Relaxed crystal structures

BaHo2Te4 (Pnma), relaxed in r2SCAN+rVV10:
{"group": "Pnma", "cell": {"a": 13.659, "b": 4.43, "c": 16.109}, "sites": [["Ba", "4c", 0.2382, 0.25, 0.17], ["Ho", "4c", 0.0584, 0.25, 0.3906], ["Ho", "4c", 0.0814, 0.25, 0.9037], ["Te", "4c", 0.0912, 0.25, 0.5761], ["Te", "4c", 0.2958, 0.25, 0.8407], ["Te", "4c", 0.3731, 0.25, 0.529], ["Te", "4c", 0.4723, 0.25, 0.284]]}
